Relaxed structures from a DFT study of Al substituting for Si at the (113) twin boundary in C54 TiSi2

They can include metastable forms and reference structures, such as a clean host or a free molecule. Learned potentials proposed many of the starting structures, and made any amorphous part.

A periodic cell (1 Al, 95 Si and 48 Ti atoms), relaxed in r2SCAN with the first 20 atoms held:
144
Lattice="9.5151 0 0 3.6002 7.5218 0 0 0 28.5201" pbc="T T T"
Si 4.846 6.03 0.62
Si 9.604 6.03 0.62
Si 2.332 2.714 0.798
Si 7.089 2.714 0.798
Si 7.17 7.119 0.988
Si 11.927 7.119 0.988
Ti 4.736 3.611 1.325
Ti 9.494 3.611 1.325
Ti 1.089 0.76 1.959
Ti 5.847 0.76 1.959
Si 5.851 3.106 26.731
Si 10.609 3.106 26.731
Si 4.641 5.986 26.879
Si 9.398 5.986 26.879
Ti 3.598 1.864 27.319
Ti 8.355 1.864 27.319
Si 1.187 0.91 28.019
Si 5.945 0.91 28.019
Ti 2.397 4.916 28.019
Ti 7.155 4.916 28.019
Si 2.345 4.867 2.134
Si 7.103 4.867 2.134
Si 3.521 1.894 2.764
Si 8.279 1.894 2.763
Si 4.789 5.921 3.015
Si 9.547 5.921 3.016
Si 5.924 3.072 3.511
Si 10.682 3.072 3.511
Ti 7.135 7.051 3.671
Ti 11.892 7.051 3.67
Ti 3.527 4.16 4.308
Ti 8.284 4.161 4.308
Si 1.12 0.717 4.497
Si 5.877 0.717 4.496
Si 5.922 5.319 5.129
Si 10.679 5.318 5.13
Si 3.566 1.81 5.272
Si 8.324 1.811 5.271
Si 3.589 6.426 5.846
Si 8.347 6.427 5.846
Ti 5.926 2.951 6.051
Ti 10.684 2.951 6.052
Ti 2.34 0.053 6.635
Ti 7.098 0.052 6.635
Si 3.526 4.112 6.854
Si 8.284 4.114 6.852
Si 4.693 1.201 7.427
Si 9.451 1.2 7.425
Si 5.969 5.213 7.623
Si 10.729 5.214 7.626
Si 2.388 2.312 8.181
Si 7.148 2.313 8.178
Ti 3.562 6.369 8.391
Ti 8.321 6.368 8.393
Ti 4.744 3.455 9.002
Ti 9.501 3.456 8.998
Si 2.312 0.002 9.181
Si 7.069 0.003 9.181
Si 2.341 4.62 9.809
Si 7.097 4.619 9.805
Si 4.769 1.088 9.943
Si 9.524 1.087 9.94
Si 4.792 5.716 10.524
Si 9.55 5.717 10.53
Ti 2.339 2.272 10.717
Ti 7.1 2.271 10.713
Ti 7.149 6.821 11.319
Ti 11.904 6.819 11.321
Si 4.718 3.464 11.577
Si 9.485 3.461 11.572
Si 1.186 0.452 12.083
Si 5.949 0.466 12.095
Si 2.446 4.427 12.514
Si 7.238 4.419 12.461
Si 3.696 1.532 12.618
Si 8.452 1.529 12.616
Ti 4.728 5.658 13.072
Ti 9.473 5.681 13.077
Ti 10.706 2.548 13.728
Ti 5.955 2.592 13.762
Si 7.117 6.632 13.755
Si 11.896 6.671 13.759
Si 3.533 1.462 14.88
Si 8.284 1.494 14.882
Si 6.043 4.807 15.049
Al 10.853 4.771 15.085
Si 1.195 0.375 15.256
Si 5.974 0.37 15.267
Ti 3.716 3.851 15.629
Ti 8.368 3.895 15.596
Ti 7.298 6.745 16.215
Ti 12.052 6.801 16.232
Si 1.28 2.615 16.378
Si 6.039 2.643 16.397
Si 4.857 5.63 17.029
Si 9.581 5.638 17.052
Si 3.577 1.589 17.275
Si 8.34 1.608 17.282
Si 2.418 4.48 17.719
Si 7.208 4.452 17.784
Ti 1.234 0.472 17.933
Ti 5.993 0.476 17.945
Ti 4.831 3.363 18.562
Ti 9.602 3.363 18.566
Si 7.237 6.804 18.761
Si 11.998 6.811 18.761
Si 2.444 2.202 19.39
Si 7.203 2.208 19.395
Si 4.791 5.712 19.533
Si 9.551 5.714 19.533
Si 4.768 1.096 20.108
Si 9.532 1.096 20.106
Ti 2.428 4.571 20.298
Ti 7.188 4.574 20.319
Ti 6.015 7.472 20.899
Ti 10.774 7.473 20.9
Si 4.827 3.411 21.11
Si 9.583 3.412 21.111
Si 3.658 6.32 21.688
Si 8.418 6.324 21.692
Si 2.384 2.309 21.883
Si 7.14 2.309 21.887
Si 5.962 5.21 22.442
Si 10.725 5.208 22.436
Ti 4.788 1.154 22.654
Ti 9.546 1.153 22.652
Ti 3.606 4.068 23.259
Ti 8.364 4.069 23.259
Si 6.036 7.518 23.443
Si 10.793 7.517 23.442
Si 6.006 2.904 24.068
Si 10.764 2.903 24.067
Si 3.577 6.435 24.205
Si 8.334 6.436 24.206
Si 3.556 1.8 24.781
Si 8.313 1.8 24.78
Ti 6.003 5.252 24.977
Ti 10.76 5.252 24.975
Ti 1.204 0.698 25.586
Ti 5.962 0.698 25.585
Si 3.616 4.06 25.829
Si 8.374 4.059 25.829
Si 7.156 7.058 26.372
Si 11.914 7.057 26.372

A slab (1 Al, 95 Si and 48 Ti atoms), relaxed in r2SCAN with the first 20 atoms held:
144
Lattice="9.5151 0 0 3.6002 7.5218 0 0 0 40.75" pbc="T T F"
Si 5.832 3.123 18.405
Si 10.589 3.123 18.405
Si 4.633 6.003 18.535
Si 9.391 6.003 18.535
Ti 3.577 1.875 18.972
Ti 8.335 1.875 18.972
Si 1.158 0.936 19.682
Si 5.915 0.936 19.682
Ti 2.395 4.929 19.682
Ti 7.152 4.929 19.682
Si 4.847 6.037 20.796
Si 9.605 6.037 20.796
Si 2.337 2.722 20.983
Si 7.095 2.722 20.983
Si 7.171 7.128 21.169
Si 11.928 7.128 21.169
Ti 4.743 3.61 21.492
Ti 9.501 3.61 21.492
Ti 1.103 0.764 22.145
Ti 5.861 0.764 22.145
Si 3.776 1.395 6.461
Si 8.475 1.389 6.491
Si 10.722 4.788 6.72
Si 5.968 4.858 6.68
Al 1.336 0.307 6.887
Si 6.04 0.473 7.064
Ti 8.366 3.848 7.295
Ti 3.629 3.852 7.274
Ti 7.286 6.739 7.858
Ti 11.938 6.753 7.863
Si 5.992 2.717 7.979
Si 10.754 2.69 8
Si 4.801 5.724 8.583
Si 9.576 5.687 8.62
Si 3.557 1.588 8.849
Si 8.345 1.588 8.879
Si 2.387 4.483 9.403
Si 7.154 4.486 9.42
Ti 1.205 0.497 9.636
Ti 5.964 0.486 9.649
Ti 4.798 3.359 10.21
Ti 9.564 3.361 10.226
Si 7.212 6.824 10.404
Si 11.965 6.826 10.404
Si 2.432 2.225 11.019
Si 7.181 2.229 11.02
Si 4.763 5.731 11.145
Si 9.519 5.722 11.167
Si 4.73 1.112 11.774
Si 9.495 1.11 11.772
Ti 2.411 4.58 11.961
Ti 7.167 4.581 11.966
Ti 5.988 7.488 12.543
Ti 10.746 7.489 12.543
Si 4.805 3.427 12.764
Si 9.562 3.427 12.77
Si 3.641 6.335 13.334
Si 8.394 6.336 13.338
Si 2.36 2.324 13.531
Si 7.119 2.324 13.532
Si 5.943 5.223 14.09
Si 10.704 5.222 14.09
Ti 4.765 1.17 14.312
Ti 9.524 1.168 14.314
Ti 3.587 4.082 14.919
Ti 8.344 4.082 14.92
Si 2.416 0.014 15.095
Si 7.174 0.014 15.094
Si 5.989 2.917 15.716
Si 10.746 2.917 15.717
Si 3.559 6.451 15.857
Si 8.318 6.451 15.858
Si 3.535 1.815 16.439
Si 8.292 1.815 16.439
Ti 5.986 5.264 16.627
Ti 10.744 5.265 16.627
Ti 1.187 0.714 17.244
Ti 5.945 0.714 17.244
Si 3.605 4.074 17.486
Si 8.362 4.074 17.487
Si 7.144 7.067 18.028
Si 11.901 7.067 18.027
Si 2.359 4.873 22.314
Si 7.116 4.873 22.314
Si 3.53 1.903 22.947
Si 8.288 1.903 22.947
Si 4.797 5.928 23.193
Si 9.554 5.929 23.193
Si 5.938 3.076 23.69
Si 10.695 3.076 23.69
Ti 7.148 7.059 23.85
Ti 11.906 7.059 23.85
Ti 3.536 4.167 24.488
Ti 8.294 4.167 24.488
Si 1.134 0.722 24.682
Si 5.892 0.722 24.682
Si 5.935 5.321 25.295
Si 10.693 5.321 25.295
Si 3.589 1.814 25.456
Si 8.347 1.814 25.456
Si 3.601 6.434 26.025
Si 8.359 6.433 26.025
Ti 5.944 2.954 26.239
Ti 10.702 2.955 26.239
Ti 2.353 0.064 26.827
Ti 7.11 0.064 26.827
Si 3.537 4.113 27.023
Si 8.294 4.113 27.024
Si 4.708 1.21 27.62
Si 9.465 1.211 27.62
Si 5.955 5.232 27.771
Si 10.713 5.232 27.771
Si 2.408 2.305 28.387
Si 7.165 2.305 28.387
Ti 3.583 6.38 28.567
Ti 8.341 6.38 28.567
Ti 4.76 3.462 29.155
Ti 9.517 3.462 29.155
Si 5.945 7.504 29.391
Si 10.703 7.504 29.391
Si 2.342 4.603 29.872
Si 7.1 4.603 29.874
Si 4.791 1.081 30.144
Si 9.549 1.081 30.144
Si 4.755 5.742 30.722
Si 9.513 5.741 30.722
Ti 2.423 2.243 30.959
Ti 7.182 2.243 30.959
Ti 7.083 6.907 31.613
Ti 11.84 6.908 31.614
Si 4.833 3.433 31.695
Si 9.592 3.433 31.695
Si 2.538 4.46 32.238
Si 7.296 4.459 32.241
Si 1.026 0.502 32.331
Si 5.785 0.501 32.33
Si 3.873 1.877 33.245
Ti 4.717 5.644 33.245
Ti 9.476 5.644 33.245
Si 8.63 1.886 33.251
Ti 1.472 2.778 33.713
Ti 6.223 2.778 33.714
Si 7.045 5.504 34.254
Si 11.803 5.503 34.253

A slab (1 Al, 95 Si and 48 Ti atoms), relaxed in r2SCAN with the first 20 atoms held:
144
Lattice="9.5151 0 0 3.6002 7.5218 0 0 0 40.75" pbc="T T F"
Si 5.832 3.123 18.405
Si 10.589 3.123 18.405
Si 4.633 6.003 18.535
Si 9.391 6.003 18.535
Ti 3.577 1.875 18.972
Ti 8.335 1.875 18.972
Si 1.158 0.936 19.682
Si 5.915 0.936 19.682
Ti 2.395 4.929 19.682
Ti 7.152 4.929 19.682
Si 4.847 6.037 20.796
Si 9.605 6.037 20.796
Si 2.337 2.722 20.983
Si 7.095 2.722 20.983
Si 7.171 7.128 21.169
Si 11.928 7.128 21.169
Ti 4.743 3.61 21.492
Ti 9.501 3.61 21.492
Ti 1.103 0.764 22.145
Ti 5.861 0.764 22.145
Si 10.877 4.644 6.346
Si 5.919 4.794 6.632
Al 4.813 1.222 6.675
Si 9.402 1.266 6.724
Si 9.541 6.528 6.734
Si 2.324 1.171 6.897
Ti 3.598 3.748 7.28
Ti 8.422 3.947 7.274
Ti 11.944 6.683 7.836
Ti 7.235 6.643 7.915
Si 6.126 2.795 8.021
Si 10.692 2.939 8.054
Si 4.788 5.661 8.565
Si 8.24 1.656 8.797
Si 9.683 5.547 8.853
Si 3.584 1.529 8.963
Si 2.448 4.502 9.449
Ti 1.179 0.514 9.485
Ti 5.954 0.479 9.513
Si 7.142 4.512 9.466
Ti 4.806 3.38 10.192
Ti 9.546 3.38 10.252
Si 7.191 6.812 10.433
Si 11.972 6.848 10.389
Si 2.393 2.205 11.022
Si 7.17 2.201 11.021
Si 4.776 5.74 11.146
Si 9.51 5.719 11.263
Si 4.749 1.097 11.736
Si 9.502 1.11 11.736
Ti 2.417 4.584 11.977
Ti 7.171 4.576 11.997
Ti 10.76 7.493 12.549
Ti 5.997 7.488 12.559
Si 4.813 3.423 12.754
Si 9.572 3.417 12.788
Si 3.648 6.338 13.33
Si 8.376 6.343 13.37
Si 2.361 2.319 13.535
Si 7.111 2.323 13.536
Si 5.934 5.223 14.1
Si 10.706 5.222 14.098
Ti 4.761 1.17 14.3
Ti 9.525 1.164 14.302
Ti 3.588 4.079 14.912
Ti 8.341 4.083 14.92
Si 2.413 0.012 15.1
Si 7.173 0.014 15.098
Si 5.988 2.91 15.722
Si 10.746 2.911 15.721
Si 3.56 6.45 15.856
Si 8.322 6.448 15.875
Si 3.538 1.812 16.436
Si 8.295 1.813 16.435
Ti 5.986 5.262 16.632
Ti 10.746 5.262 16.631
Ti 1.187 0.713 17.245
Ti 5.948 0.714 17.246
Si 3.606 4.073 17.485
Si 8.363 4.073 17.487
Si 7.141 7.068 18.029
Si 11.902 7.067 18.028
Si 2.359 4.873 22.314
Si 7.116 4.873 22.314
Si 3.53 1.903 22.947
Si 8.288 1.902 22.947
Si 4.797 5.929 23.193
Si 9.555 5.928 23.193
Si 5.938 3.076 23.69
Si 10.696 3.076 23.69
Ti 7.149 7.059 23.85
Ti 11.906 7.059 23.85
Ti 3.537 4.167 24.488
Ti 8.294 4.167 24.488
Si 1.135 0.722 24.682
Si 5.893 0.722 24.682
Si 5.936 5.321 25.295
Si 10.693 5.321 25.295
Si 3.59 1.814 25.456
Si 8.347 1.814 25.456
Si 3.602 6.434 26.025
Si 8.359 6.434 26.025
Ti 5.945 2.955 26.239
Ti 10.702 2.954 26.239
Ti 2.353 0.064 26.827
Ti 7.111 0.064 26.827
Si 3.537 4.113 27.024
Si 8.295 4.113 27.024
Si 4.709 1.211 27.621
Si 9.466 1.211 27.621
Si 5.956 5.232 27.771
Si 10.714 5.232 27.771
Si 2.409 2.305 28.388
Si 7.166 2.305 28.387
Ti 3.584 6.38 28.567
Ti 8.341 6.38 28.567
Ti 4.761 3.462 29.156
Ti 9.518 3.462 29.156
Si 5.946 7.505 29.392
Si 10.704 7.505 29.392
Si 2.343 4.603 29.874
Si 7.101 4.603 29.873
Si 4.792 1.081 30.145
Si 9.55 1.081 30.145
Si 4.756 5.742 30.723
Si 9.514 5.742 30.723
Ti 2.425 2.243 30.959
Ti 7.182 2.243 30.959
Ti 7.084 6.908 31.615
Ti 11.841 6.908 31.614
Si 4.834 3.433 31.696
Si 9.592 3.433 31.696
Si 2.539 4.46 32.24
Si 7.297 4.46 32.24
Si 1.027 0.502 32.331
Si 5.785 0.502 32.331
Si 3.873 1.882 33.249
Si 8.631 1.882 33.249
Ti 4.718 5.644 33.245
Ti 9.476 5.644 33.245
Ti 1.469 2.779 33.715
Ti 6.227 2.779 33.715
Si 7.046 5.503 34.254
Si 11.804 5.504 34.254

A slab (96 Si and 48 Ti atoms), relaxed in r2SCAN with the first 20 atoms held:
144
Lattice="9.5151 0 0 3.6002 7.5218 0 0 0 40.75" pbc="T T F"
Si 5.832 3.123 18.405
Si 10.589 3.123 18.405
Si 4.633 6.003 18.535
Si 9.391 6.003 18.535
Ti 3.577 1.875 18.972
Ti 8.335 1.875 18.972
Si 1.158 0.936 19.682
Si 5.915 0.936 19.682
Ti 2.395 4.929 19.682
Ti 7.152 4.929 19.682
Si 4.847 6.037 20.796
Si 9.605 6.037 20.796
Si 2.337 2.722 20.983
Si 7.095 2.722 20.983
Si 7.171 7.128 21.169
Si 11.928 7.128 21.169
Ti 4.743 3.61 21.492
Ti 9.501 3.61 21.492
Ti 1.103 0.764 22.145
Ti 5.861 0.764 22.145
Si 10.872 4.664 6.402
Si 5.924 4.794 6.626
Si 9.377 1.279 6.723
Si 9.575 6.613 6.759
Si 2.313 1.152 6.876
Si 4.779 1.215 6.858
Ti 3.614 3.713 7.275
Ti 8.431 3.947 7.268
Ti 11.958 6.687 7.84
Ti 7.247 6.659 7.905
Si 6.129 2.793 8.03
Si 10.698 2.908 8.063
Si 4.79 5.646 8.566
Si 8.242 1.654 8.805
Si 9.691 5.538 8.84
Si 3.561 1.541 8.99
Si 2.454 4.498 9.443
Ti 1.184 0.512 9.471
Ti 5.955 0.483 9.5
Si 7.157 4.513 9.467
Ti 4.808 3.38 10.198
Ti 9.551 3.376 10.255
Si 7.204 6.805 10.432
Si 11.971 6.847 10.389
Si 2.384 2.208 11.045
Si 7.176 2.2 11.022
Si 4.783 5.739 11.149
Si 9.516 5.718 11.259
Si 4.753 1.101 11.736
Si 9.506 1.109 11.735
Ti 2.421 4.586 11.977
Ti 7.177 4.575 11.997
Ti 10.767 7.493 12.549
Ti 6.004 7.487 12.557
Si 4.817 3.423 12.757
Si 9.575 3.417 12.79
Si 3.654 6.339 13.33
Si 8.383 6.343 13.368
Si 2.364 2.317 13.543
Si 7.114 2.323 13.537
Si 5.939 5.225 14.099
Si 10.71 5.222 14.098
Ti 4.765 1.169 14.3
Ti 9.528 1.165 14.302
Ti 3.591 4.081 14.913
Ti 8.344 4.084 14.921
Si 2.417 0.013 15.1
Si 7.176 0.015 15.097
Si 5.99 2.911 15.722
Si 10.747 2.912 15.725
Si 8.325 6.449 15.874
Si 3.562 6.451 15.857
Si 3.541 1.813 16.436
Si 8.297 1.813 16.435
Ti 5.987 5.263 16.632
Ti 10.747 5.263 16.631
Ti 1.189 0.713 17.244
Ti 5.95 0.714 17.245
Si 3.606 4.073 17.485
Si 8.363 4.073 17.487
Si 7.143 7.069 18.029
Si 11.903 7.067 18.028
Si 2.358 4.873 22.313
Si 7.115 4.873 22.313
Si 3.53 1.902 22.947
Si 8.287 1.902 22.947
Si 4.795 5.928 23.192
Si 9.552 5.928 23.192
Si 5.936 3.076 23.69
Si 10.694 3.076 23.69
Ti 7.146 7.059 23.849
Ti 11.903 7.059 23.85
Ti 3.534 4.167 24.487
Ti 8.292 4.167 24.487
Si 1.132 0.721 24.682
Si 5.889 0.721 24.681
Si 5.932 5.321 25.295
Si 10.69 5.321 25.295
Si 3.586 1.813 25.456
Si 8.344 1.813 25.456
Si 3.598 6.433 26.025
Si 8.356 6.433 26.025
Ti 5.94 2.954 26.239
Ti 10.698 2.954 26.239
Ti 2.349 0.063 26.827
Ti 7.107 0.063 26.827
Si 3.532 4.112 27.023
Si 8.29 4.112 27.023
Si 4.704 1.21 27.621
Si 9.462 1.21 27.621
Si 5.951 5.231 27.771
Si 10.708 5.231 27.771
Si 2.403 2.305 28.388
Si 7.161 2.305 28.387
Ti 3.578 6.379 28.567
Ti 8.335 6.379 28.567
Ti 4.755 3.462 29.155
Ti 9.513 3.461 29.155
Si 5.94 7.504 29.391
Si 10.697 7.504 29.391
Si 2.337 4.602 29.874
Si 7.094 4.602 29.874
Si 4.786 1.08 30.145
Si 9.543 1.08 30.145
Si 4.75 5.741 30.723
Si 9.507 5.741 30.723
Ti 2.418 2.242 30.959
Ti 7.176 2.242 30.959
Ti 7.077 6.907 31.614
Ti 11.834 6.907 31.614
Si 4.827 3.432 31.696
Si 9.585 3.432 31.696
Si 2.532 4.459 32.24
Si 7.29 4.459 32.24
Si 1.021 0.5 32.331
Si 5.778 0.5 32.331
Si 3.867 1.88 33.248
Si 8.624 1.88 33.248
Ti 4.71 5.642 33.246
Ti 9.468 5.642 33.246
Ti 1.463 2.777 33.714
Ti 6.22 2.777 33.714
Si 7.038 5.502 34.254
Si 11.795 5.503 34.254

A slab (1 Al, 95 Si and 48 Ti atoms), relaxed in r2SCAN with the first 20 atoms held:
144
Lattice="9.5151 0 0 3.6002 7.5218 0 0 0 40.75" pbc="T T F"
Si 5.832 3.123 18.405
Si 10.589 3.123 18.405
Si 4.633 6.003 18.535
Si 9.391 6.003 18.535
Ti 3.577 1.875 18.972
Ti 8.335 1.875 18.972
Si 1.158 0.936 19.682
Si 5.915 0.936 19.682
Ti 2.395 4.929 19.682
Ti 7.152 4.929 19.682
Si 4.847 6.037 20.796
Si 9.605 6.037 20.796
Si 2.337 2.722 20.983
Si 7.095 2.722 20.983
Si 7.171 7.128 21.169
Si 11.928 7.128 21.169
Ti 4.743 3.61 21.492
Ti 9.501 3.61 21.492
Ti 1.103 0.764 22.145
Ti 5.861 0.764 22.145
Si 10.607 4.936 6.526
Si 5.785 5 6.548
Si 2.855 1.456 6.676
Si 7.296 1.485 6.824
Si 9.466 7.05 6.839
Si 4.755 7.294 6.914
Ti 3.527 3.961 7.21
Ti 8.202 4.029 7.197
Al 10.659 2.773 7.944
Ti 7.181 6.729 7.888
Ti 11.95 6.74 7.856
Si 5.859 2.906 8.03
Si 9.566 5.537 8.727
Si 4.77 5.588 8.708
Si 3.646 1.571 8.906
Si 8.458 1.589 8.876
Si 2.365 4.476 9.434
Si 7.103 4.479 9.431
Ti 5.984 0.48 9.51
Ti 1.217 0.442 9.597
Ti 4.787 3.378 10.254
Ti 9.536 3.389 10.256
Si 7.214 6.832 10.415
Si 11.967 6.82 10.397
Si 2.401 2.236 10.973
Si 7.178 2.216 10.977
Si 4.768 5.739 11.203
Si 9.523 5.741 11.21
Si 4.767 1.099 11.74
Si 9.503 1.101 11.755
Ti 2.413 4.585 11.976
Ti 7.17 4.577 11.971
Ti 5.998 7.495 12.547
Ti 10.757 7.489 12.546
Si 4.812 3.417 12.783
Si 9.574 3.418 12.782
Si 3.634 6.339 13.353
Si 8.389 6.338 13.352
Si 2.362 2.325 13.526
Si 7.117 2.323 13.524
Si 5.941 5.222 14.096
Si 10.7 5.225 14.101
Ti 4.766 1.168 14.301
Ti 9.523 1.17 14.307
Ti 3.586 4.081 14.919
Ti 8.344 4.08 14.918
Si 2.416 0.013 15.095
Si 7.173 0.014 15.095
Si 5.991 2.913 15.719
Si 10.75 2.914 15.719
Si 3.562 6.45 15.864
Si 8.319 6.451 15.864
Si 3.539 1.814 16.436
Si 8.295 1.815 16.437
Ti 5.988 5.264 16.631
Ti 10.746 5.265 16.632
Ti 1.189 0.714 17.244
Ti 5.947 0.714 17.245
Si 3.606 4.073 17.486
Si 8.363 4.074 17.486
Si 7.142 7.068 18.029
Si 11.899 7.069 18.03
Si 2.359 4.873 22.314
Si 7.116 4.873 22.313
Si 3.53 1.902 22.946
Si 8.288 1.902 22.947
Si 4.798 5.929 23.193
Si 9.556 5.929 23.193
Si 5.938 3.076 23.69
Si 10.696 3.076 23.69
Ti 7.15 7.059 23.85
Ti 11.907 7.059 23.85
Ti 3.537 4.167 24.487
Ti 8.295 4.167 24.487
Si 1.135 0.722 24.682
Si 5.893 0.722 24.682
Si 5.936 5.321 25.294
Si 10.694 5.321 25.294
Si 3.591 1.814 25.456
Si 8.348 1.814 25.456
Si 3.603 6.433 26.025
Si 8.361 6.433 26.025
Ti 5.945 2.955 26.238
Ti 10.703 2.955 26.238
Ti 2.354 0.063 26.826
Ti 7.112 0.063 26.826
Si 3.538 4.113 27.023
Si 8.296 4.113 27.023
Si 4.71 1.211 27.62
Si 9.467 1.211 27.62
Si 5.958 5.232 27.771
Si 10.715 5.232 27.771
Si 2.41 2.305 28.387
Si 7.167 2.305 28.387
Ti 3.585 6.38 28.566
Ti 8.343 6.38 28.566
Ti 4.762 3.462 29.154
Ti 9.519 3.462 29.155
Si 5.948 7.505 29.39
Si 10.705 7.505 29.391
Si 2.344 4.603 29.873
Si 7.102 4.603 29.872
Si 4.794 1.081 30.144
Si 9.552 1.081 30.144
Si 4.758 5.742 30.721
Si 9.516 5.741 30.721
Ti 2.427 2.243 30.958
Ti 7.184 2.243 30.958
Ti 7.086 6.908 31.613
Ti 11.844 6.908 31.613
Si 4.837 3.434 31.695
Si 9.594 3.433 31.695
Si 2.542 4.46 32.239
Si 7.3 4.46 32.239
Si 1.03 0.501 32.329
Si 5.787 0.502 32.33
Si 3.877 1.882 33.248
Si 8.635 1.88 33.247
Ti 4.72 5.644 33.244
Ti 9.478 5.644 33.244
Ti 1.473 2.777 33.713
Ti 6.231 2.777 33.712
Si 7.048 5.503 34.252
Si 11.806 5.503 34.253

A slab (1 Al, 95 Si and 48 Ti atoms), relaxed in r2SCAN with the first 20 atoms held:
144
Lattice="9.5151 0 0 3.6002 7.5218 0 0 0 40.75" pbc="T T F"
Si 5.832 3.123 18.405
Si 10.589 3.123 18.405
Si 4.633 6.003 18.535
Si 9.391 6.003 18.535
Ti 3.577 1.875 18.972
Ti 8.335 1.875 18.972
Si 1.158 0.936 19.682
Si 5.915 0.936 19.682
Ti 2.395 4.929 19.682
Ti 7.152 4.929 19.682
Si 4.847 6.037 20.796
Si 9.605 6.037 20.796
Si 2.337 2.722 20.983
Si 7.095 2.722 20.983
Si 7.171 7.128 21.169
Si 11.928 7.128 21.169
Ti 4.743 3.61 21.492
Ti 9.501 3.61 21.492
Ti 1.103 0.764 22.145
Ti 5.861 0.764 22.145
Si 3.696 1.364 6.447
Si 8.478 1.463 6.495
Si 5.986 4.809 6.653
Si 10.825 4.732 6.855
Si 1.259 0.308 7.049
Si 5.984 0.37 7.08
Ti 3.708 3.795 7.137
Ti 8.38 3.854 7.327
Ti 11.979 6.811 7.821
Si 10.675 2.561 7.897
Si 6.021 2.674 7.937
Ti 7.213 6.754 7.865
Si 4.787 5.655 8.58
Si 9.534 5.733 8.601
Si 3.579 1.633 8.844
Si 8.326 1.587 8.89
Al 2.43 4.474 9.347
Si 7.144 4.492 9.421
Ti 1.222 0.472 9.644
Ti 5.959 0.501 9.661
Ti 4.851 3.323 10.221
Ti 9.523 3.341 10.22
Si 7.216 6.822 10.407
Si 11.967 6.833 10.398
Si 7.202 2.223 11.037
Si 2.435 2.26 10.988
Si 4.734 5.702 11.139
Si 9.561 5.713 11.139
Si 4.726 1.11 11.781
Si 9.493 1.107 11.765
Ti 2.4 4.587 11.984
Ti 7.167 4.581 11.961
Ti 5.981 7.479 12.534
Ti 10.742 7.491 12.547
Si 4.8 3.427 12.77
Si 9.56 3.426 12.769
Si 3.639 6.336 13.337
Si 8.396 6.334 13.333
Si 2.359 2.323 13.518
Si 7.116 2.324 13.537
Si 5.943 5.221 14.091
Si 10.696 5.224 14.095
Ti 4.766 1.166 14.317
Ti 9.524 1.168 14.312
Ti 3.583 4.081 14.918
Ti 8.343 4.082 14.922
Si 2.415 0.014 15.091
Si 7.175 0.014 15.098
Si 5.985 2.917 15.719
Si 10.747 2.916 15.714
Si 3.558 6.45 15.857
Si 8.315 6.451 15.856
Si 3.531 1.815 16.439
Si 8.293 1.815 16.439
Ti 5.986 5.264 16.628
Ti 10.744 5.263 16.63
Ti 1.186 0.714 17.242
Ti 5.943 0.714 17.245
Si 3.604 4.074 17.487
Si 8.361 4.074 17.488
Si 7.142 7.067 18.027
Si 11.9 7.067 18.028
Si 2.359 4.873 22.313
Si 7.117 4.873 22.313
Si 3.531 1.903 22.947
Si 8.288 1.903 22.947
Si 4.797 5.929 23.192
Si 9.555 5.929 23.192
Si 5.938 3.077 23.69
Si 10.695 3.077 23.69
Ti 7.149 7.059 23.849
Ti 11.907 7.059 23.849
Ti 3.537 4.167 24.487
Ti 8.294 4.167 24.487
Si 1.135 0.722 24.681
Si 5.893 0.722 24.681
Si 5.936 5.322 25.294
Si 10.693 5.322 25.294
Si 3.59 1.814 25.456
Si 8.348 1.814 25.456
Si 3.602 6.434 26.025
Si 8.36 6.434 26.025
Ti 5.945 2.955 26.238
Ti 10.702 2.955 26.238
Ti 2.354 0.064 26.826
Ti 7.111 0.064 26.826
Si 3.538 4.113 27.023
Si 8.295 4.113 27.023
Si 4.709 1.211 27.62
Si 9.467 1.211 27.62
Si 5.956 5.232 27.77
Si 10.714 5.232 27.77
Si 2.409 2.306 28.386
Si 7.167 2.306 28.387
Ti 3.584 6.381 28.566
Ti 8.342 6.38 28.566
Ti 4.761 3.462 29.154
Ti 9.519 3.462 29.154
Si 5.947 7.505 29.39
Si 10.704 7.505 29.391
Si 2.344 4.603 29.872
Si 7.101 4.603 29.872
Si 4.793 1.081 30.144
Si 9.551 1.081 30.144
Si 4.757 5.742 30.722
Si 9.515 5.742 30.722
Ti 2.426 2.243 30.958
Ti 7.183 2.243 30.958
Ti 7.085 6.908 31.613
Ti 11.842 6.908 31.613
Si 4.835 3.433 31.695
Si 9.593 3.434 31.694
Si 2.54 4.46 32.238
Si 7.298 4.46 32.239
Si 1.029 0.502 32.33
Si 5.786 0.502 32.33
Si 3.874 1.881 33.247
Si 8.632 1.883 33.247
Ti 4.72 5.644 33.244
Ti 9.477 5.644 33.244
Ti 1.47 2.78 33.713
Ti 6.227 2.779 33.713
Si 7.048 5.504 34.252
Si 11.805 5.503 34.253
